Relaxed structures: Cu2Sb with Sn on 4 of 8 Sb sites

The cell and atoms relaxed within their starting symmetry. The learned potential PET-MAD chose the sites of any additives.

The crystal (Cu8Sb2Sn2), relaxed in r2SCAN:
{"group": "P2_1/m", "cell": {"a": 7.289, "b": 3.941, "c": 7.304, "beta": 114.49}, "sites": [["Cu", "2e", 0.0087, 0.75, 0.7445], ["Cu", "2e", 0.1239, 0.75, 0.1248], ["Cu", "2e", 0.3735, 0.25, 0.3746], ["Cu", "2e", 0.493, 0.25, 0.7575], ["Sb", "2e", 0.2265, 0.75, 0.5279], ["Sn", "2e", 0.2814, 0.25, 0.9741]]}
